Relaxed point defects in SrRh2B2 (Fddd)

Each is one defect in a periodic cell, named by the atoms that it adds and removes. Nearby atoms may have rearranged, and its site needn't be the most stable one. Unless it was free, the lattice is the bulk crystal's, which may come from another functional.

One interstitial C atom (B32CRh32Sr16), relaxed in r2SCAN with the lattice free:
81
Lattice="6.0089 9.4024 0 -0.0299 18.8238 0 12.0327 9.3928 10.7175" pbc="T T T"
Rh 2.22 17.647 0.017
Rh 5.23 22.326 0.017
Rh 2.242 8.222 0.074
Rh 5.238 12.927 0.074
B 6.777 23.047 1.211
B 6.682 26.329 1.211
B 6.755 13.663 1.348
B 6.734 16.889 1.348
B 3.724 18.371 1.323
B 3.727 21.603 1.323
Sr 3.78 5.874 1.353
B 3.75 8.964 1.352
Sr 6.742 10.561 1.358
B 3.73 12.185 1.353
Sr 3.7 15.275 1.353
Sr 6.747 19.991 1.358
Rh 6.73 24.688 2.381
Rh 5.238 8.224 2.609
Rh 8.271 12.927 2.623
Rh 5.218 17.625 2.623
Rh 8.251 22.328 2.609
Rh 6.745 15.276 2.747
Rh 3.725 19.987 2.724
Rh 3.74 10.575 2.752
B 5.244 9.81 4.023
B 8.265 11.31 4.01
Sr 5.232 12.925 4.029
B 8.259 14.54 4.03
B 5.23 16.012 4.03
Sr 8.258 17.627 4.029
B 5.225 19.242 4.01
B 8.245 20.742 4.023
Sr 5.26 22.348 4.009
Sr 8.2 27.028 4.009
B 5.465 6.547 4.204
B 8.024 24.005 4.204
C 6.73 24.688 4.401
Rh 6.762 10.582 5.293
Rh 9.731 15.275 5.327
Rh 6.727 19.97 5.293
Rh 9.767 24.68 5.327
Rh 8.261 12.92 5.412
Rh 11.237 27.035 5.412
Rh 11.259 17.662 5.475
Rh 8.239 22.293 5.475
Sr 9.764 10.565 6.672
B 9.749 13.67 6.698
B 9.737 16.907 6.693
B 12.777 18.388 6.708
Sr 9.749 19.977 6.696
B 12.769 21.59 6.687
B 9.761 23.048 6.693
Sr 12.753 24.678 6.686
B 9.749 26.284 6.698
B 12.738 27.767 6.687
B 12.73 30.969 6.708
Sr 12.768 15.266 6.91
Rh 11.248 12.906 7.99
Rh 14.288 17.627 7.99
Rh 11.254 22.311 7.959
Rh 14.253 27.046 7.959
Rh 9.775 15.285 8.097
Rh 12.774 19.976 8.096
Rh 9.723 24.669 8.097
Rh 12.733 29.381 8.096
Sr 14.287 22.303 9.348
B 11.24 23.931 9.317
B 14.267 25.426 9.317
Sr 11.22 27.053 9.348
B 11.271 11.303 9.395
B 11.249 14.527 9.407
B 14.288 16.006 9.407
Sr 11.268 17.636 9.399
B 14.265 19.23 9.395
B 11.257 20.703 9.37
B 14.25 28.654 9.37
Sr 14.239 31.721 9.399
Rh 12.753 24.678 10.472
Rh 12.768 15.266 10.675
Rh 15.773 19.968 10.674
Rh 15.758 29.38 10.651
